Relaxed structures: C2/m As2Te3(001) on R-3m Sb2Te3(0001)

4 cells of As2Te3(001) on 7 of Sb2Te3(0001), with [110] along [10-10]; the film is strained by −1.4% and −4.4% in the plane and +3.2% along its normal. The learned potential PET-MAD placed the film on the substrate, for up to three pairs of terminations. DFT then relaxed up to 6 Å on each side of the interface, with the rest of the substrate held and the rest of the film rigid, and the same atoms of each slab alone.

The interface (48 As, 42 Sb and 135 Te atoms), relaxed in r2SCAN+rVV10:
225
Lattice="0 7.4168 0 -14.9872 -3.7084 0 0 0 76.8" pbc="T T F"
Te -12.841 0 8.314
Te -8.559 0 8.314
Te -4.277 0 8.314
Te -14.982 3.709 8.314
Te -10.7 3.709 8.314
Te -6.418 3.709 8.314
Te -2.136 3.709 8.314
Sb -12.842 -2.469 10.006
Sb -14.983 1.239 10.006
Sb -10.701 1.239 10.006
Sb -6.419 1.239 10.006
Sb -2.137 1.239 10.006
Sb -8.56 4.948 10.006
Sb -4.278 4.948 10.006
Te -14.985 -1.234 11.978
Te -10.703 -1.234 11.978
Te -6.421 -1.234 11.978
Te -12.844 2.474 11.978
Te -8.562 2.474 11.978
Te -4.28 2.474 11.978
Te -2.139 6.183 11.978
Sb -12.846 0 13.945
Sb -8.564 0 13.945
Sb -4.282 0 13.945
Sb 0 0 13.945
Sb -10.705 3.708 13.945
Sb -6.423 3.708 13.945
Sb -2.141 3.708 13.945
Te -12.846 -2.472 15.646
Te -10.705 1.236 15.646
Te -6.423 1.236 15.646
Te -2.141 1.236 15.646
Te -8.564 4.944 15.646
Te -4.282 4.944 15.646
Te 0 4.944 15.646
Te -10.705 -1.236 18.675
Te -6.423 -1.236 18.675
Te -12.846 2.472 18.675
Te -8.564 2.472 18.675
Te -4.282 2.472 18.675
Te 0 2.472 18.675
Te -2.141 6.181 18.675
Sb -12.846 0 20.377
Sb -8.564 0 20.377
Sb -4.282 0 20.377
Sb 0 0 20.377
Sb -10.705 3.708 20.377
Sb -6.423 3.708 20.377
Sb -2.141 3.708 20.377
Te -12.846 -2.472 22.35
Te -10.705 1.236 22.35
Te -6.423 1.236 22.35
Te -2.141 1.236 22.35
Te -8.564 4.944 22.35
Te -4.282 4.944 22.35
Te 0 4.944 22.35
Sb -10.705 -1.236 24.324
Sb -6.423 -1.236 24.324
Sb -12.846 2.472 24.324
Sb -8.564 2.472 24.324
Sb -4.282 2.472 24.324
Sb 0 2.472 24.324
Sb -2.141 6.181 24.324
Te -12.846 0 26.025
Te -8.564 0 26.025
Te -4.282 0 26.025
Te 0 0 26.025
Te -10.705 3.708 26.025
Te -6.423 3.708 26.025
Te -2.141 3.708 26.025
Te -12.846 -2.472 29.054
Te -10.705 1.236 29.054
Te -6.423 1.236 29.054
Te -2.141 1.236 29.054
Te -8.564 4.944 29.054
Te -4.282 4.944 29.054
Te 0 4.944 29.054
Sb -10.705 -1.236 30.755
Sb -6.423 -1.236 30.755
Sb -12.846 2.472 30.755
Sb -8.564 2.472 30.755
Sb -4.282 2.472 30.755
Sb 0 2.472 30.755
Sb -2.141 6.181 30.755
Te -8.575 0.006 32.726
Te -4.292 -0.006 32.736
Te -14.979 3.678 32.748
Te -10.711 3.693 32.728
Te -6.435 3.707 32.726
Te -2.139 3.697 32.748
Te -12.844 -0.013 32.755
Sb -12.819 -2.507 34.712
Sb -6.441 1.228 34.714
Sb -2.134 1.201 34.7
Sb -8.54 4.95 34.699
Sb -4.264 4.96 34.699
Sb -14.982 1.226 34.755
Sb -10.72 1.225 34.761
Te -10.714 -1.266 36.432
Te -6.442 -1.252 36.417
Te 0.001 2.398 36.404
Te -8.551 2.513 36.414
Te -4.265 2.455 36.361
Te -2.164 6.138 36.44
Te -12.848 2.452 36.466
As -13.154 -0.342 39.068
As -1.996 2.499 39.112
As -9.398 0.533 39.164
As -5.755 1.524 39.204
Te -12.581 -2.742 39.939
Te -1.338 0.107 39.943
Te -8.8 -1.877 40.005
Te -5.055 -0.874 39.999
Te -11.559 1.142 40.621
Te -0.318 3.99 40.561
Te -4.135 3.033 40.678
Te -7.884 2.04 40.754
As -14.661 -2.346 41.949
As -10.915 -1.472 41.958
As -7.162 -0.563 41.984
As -3.419 0.419 41.971
Te -14.05 2.703 43.139
Te -10.307 3.593 43.18
Te -6.544 4.499 43.198
Te -2.797 5.465 43.155
Te -13.031 -0.862 43.717
Te -9.296 0.044 43.715
Te -5.548 0.978 43.73
Te -1.79 1.924 43.731
As -12.43 4.162 44.905
As -8.683 5.089 44.905
As -4.936 6.016 44.905
As -1.19 6.944 44.905
Te -11.76 1.629 46.385
Te -8.013 2.556 46.385
Te -4.266 3.483 46.385
Te -0.519 4.41 46.385
Te -14.515 -2.836 46.899
Te -10.769 -1.909 46.899
Te -7.022 -0.982 46.899
Te -3.275 -0.055 46.899
As -13.906 2.23 47.934
As -10.159 3.157 47.934
As -6.412 4.084 47.934
As -2.666 5.011 47.934
As -13.007 -1.071 49.261
As -9.26 -0.144 49.261
As -5.513 0.783 49.261
As -1.766 1.71 49.261
Te -12.393 3.994 50.294
Te -8.646 4.921 50.294
Te -4.899 5.849 50.294
Te -1.153 6.776 50.294
Te -11.401 0.452 50.814
Te -7.654 1.379 50.814
Te -3.907 2.306 50.814
Te -0.161 3.233 50.814
As -14.478 -3.009 52.291
As -10.732 -2.082 52.291
As -6.985 -1.155 52.291
As -3.238 -0.228 52.291
Te -13.849 1.98 53.419
Te -10.102 2.907 53.419
Te -6.355 3.834 53.419
Te -2.609 4.761 53.419
Te -12.85 -1.594 54.082
Te -9.103 -0.667 54.082
Te -5.356 0.26 54.082
Te -1.609 1.187 54.082
As -12.223 3.394 55.212
As -8.476 4.321 55.212
As -4.729 5.248 55.212
As -0.982 6.175 55.212
Te -11.553 0.86 56.692
Te -7.806 1.788 56.692
Te -4.059 2.715 56.692
Te -0.312 3.642 56.692
Te -14.308 3.812 57.206
Te -10.562 4.739 57.206
Te -6.815 5.667 57.206
Te -3.068 6.594 57.206
As -13.699 1.461 58.241
As -9.952 2.389 58.241
As -6.205 3.316 58.241
As -2.458 4.243 58.241
As -12.8 -1.84 59.567
As -9.053 -0.912 59.567
As -5.306 0.015 59.567
As -1.559 0.942 59.567
Te -12.186 3.226 60.6
Te -8.439 4.153 60.6
Te -4.692 5.08 60.6
Te -0.946 6.007 60.6
Te -14.941 -1.243 61.121
Te -11.194 -0.316 61.121
Te -7.447 0.611 61.121
Te -3.7 1.538 61.121
As -14.271 3.639 62.597
As -10.524 4.566 62.597
As -6.778 5.493 62.597
As -3.031 6.42 62.597
Te -13.643 1.223 63.737
Te -9.896 2.15 63.737
Te -6.149 3.077 63.737
Te -2.403 4.005 63.737
Te -12.641 -2.336 64.399
Te -8.894 -1.409 64.399
Te -5.147 -0.482 64.399
Te -1.4 0.445 64.399
As -12.02 2.681 65.541
As -8.274 3.608 65.541
As -4.527 4.535 65.541
As -0.78 5.462 65.541
Te -11.333 0.051 66.948
Te -7.586 0.978 66.948
Te -3.839 1.906 66.948
Te -0.092 2.833 66.948
Te -14.075 3.012 67.548
Te -10.329 3.939 67.548
Te -6.582 4.867 67.548
Te -2.835 5.794 67.548
As -13.471 0.642 68.436
As -9.724 1.569 68.436
As -5.977 2.496 68.436
As -2.231 3.424 68.436

The strained slab of C2/m As2Te3(001) alone (48 As and 72 Te atoms), relaxed in r2SCAN+rVV10:
120
Lattice="0 7.4168 0 -14.9872 -3.7084 0 0 0 43.2" pbc="T T F"
As -13.176 -0.377 6.99
As -9.429 0.55 6.99
As -5.684 1.477 6.99
As -1.937 2.404 6.99
Te -12.573 -2.769 7.823
Te -8.824 -1.841 7.822
Te -5.08 -0.915 7.821
Te -1.331 0.013 7.823
Te -11.564 1.103 8.508
Te -7.818 2.03 8.509
Te -4.073 2.958 8.508
Te -0.325 3.883 8.508
As -14.642 -2.433 9.82
As -10.896 -1.505 9.819
As -7.149 -0.578 9.819
As -3.403 0.349 9.817
Te -14.029 2.621 11.014
Te -10.283 3.549 11.014
Te -6.536 4.476 11.014
Te -2.789 5.404 11.013
Te -13.031 -0.924 11.576
Te -9.286 0.003 11.575
Te -5.538 0.93 11.575
Te -1.793 1.857 11.575
As -12.415 4.1 12.756
As -8.668 5.027 12.756
As -4.921 5.954 12.756
As -1.174 6.881 12.756
Te -11.745 1.567 14.235
Te -7.998 2.494 14.235
Te -4.251 3.421 14.235
Te -0.504 4.348 14.235
Te -14.5 -2.898 14.75
Te -10.754 -1.971 14.75
Te -7.007 -1.044 14.75
Te -3.26 -0.117 14.75
As -13.891 2.168 15.784
As -10.144 3.095 15.784
As -6.397 4.022 15.784
As -2.65 4.949 15.784
As -12.992 -1.133 17.111
As -9.245 -0.206 17.111
As -5.498 0.721 17.111
As -1.751 1.648 17.111
Te -12.378 3.932 18.144
Te -8.631 4.859 18.144
Te -4.884 5.787 18.144
Te -1.138 6.714 18.144
Te -11.386 0.39 18.665
Te -7.639 1.317 18.665
Te -3.892 2.244 18.665
Te -0.145 3.171 18.665
As -14.463 -3.071 20.141
As -10.716 -2.144 20.141
As -6.97 -1.217 20.141
As -3.223 -0.29 20.141
Te -13.834 1.918 21.27
Te -10.087 2.845 21.27
Te -6.34 3.772 21.27
Te -2.594 4.699 21.27
Te -12.835 -1.656 21.933
Te -9.088 -0.729 21.933
Te -5.341 0.198 21.933
Te -1.594 1.125 21.933
As -12.208 3.332 23.062
As -8.461 4.259 23.062
As -4.714 5.186 23.062
As -0.967 6.113 23.062
Te -11.538 0.798 24.542
Te -7.791 1.726 24.542
Te -4.044 2.653 24.542
Te -0.297 3.58 24.542
Te -14.293 3.75 25.056
Te -10.546 4.677 25.056
Te -6.8 5.604 25.056
Te -3.053 6.532 25.056
As -13.684 1.399 26.091
As -9.937 2.326 26.091
As -6.19 3.254 26.091
As -2.443 4.181 26.091
As -12.784 -1.902 27.418
As -9.038 -0.975 27.418
As -5.291 -0.047 27.418
As -1.544 0.88 27.418
Te -12.171 3.164 28.451
Te -8.424 4.091 28.451
Te -4.677 5.018 28.451
Te -0.93 5.945 28.451
Te -14.926 -1.306 28.971
Te -11.179 -0.378 28.971
Te -7.432 0.549 28.971
Te -3.685 1.476 28.971
As -14.256 3.577 30.448
As -10.509 4.504 30.448
As -6.763 5.431 30.448
As -3.016 6.358 30.448
Te -13.628 1.161 31.588
Te -9.881 2.088 31.588
Te -6.134 3.015 31.588
Te -2.388 3.942 31.588
Te -12.626 -2.398 32.249
Te -8.879 -1.471 32.249
Te -5.132 -0.544 32.249
Te -1.385 0.383 32.249
As -12.005 2.619 33.391
As -8.258 3.546 33.391
As -4.512 4.473 33.391
As -0.765 5.4 33.391
Te -11.318 -0.011 34.798
Te -7.571 0.916 34.798
Te -3.824 1.843 34.798
Te -0.077 2.771 34.798
Te -14.06 2.95 35.399
Te -10.314 3.877 35.399
Te -6.567 4.804 35.399
Te -2.82 5.732 35.399
As -13.456 0.58 36.286
As -9.709 1.507 36.286
As -5.962 2.434 36.286
As -2.216 3.361 36.286
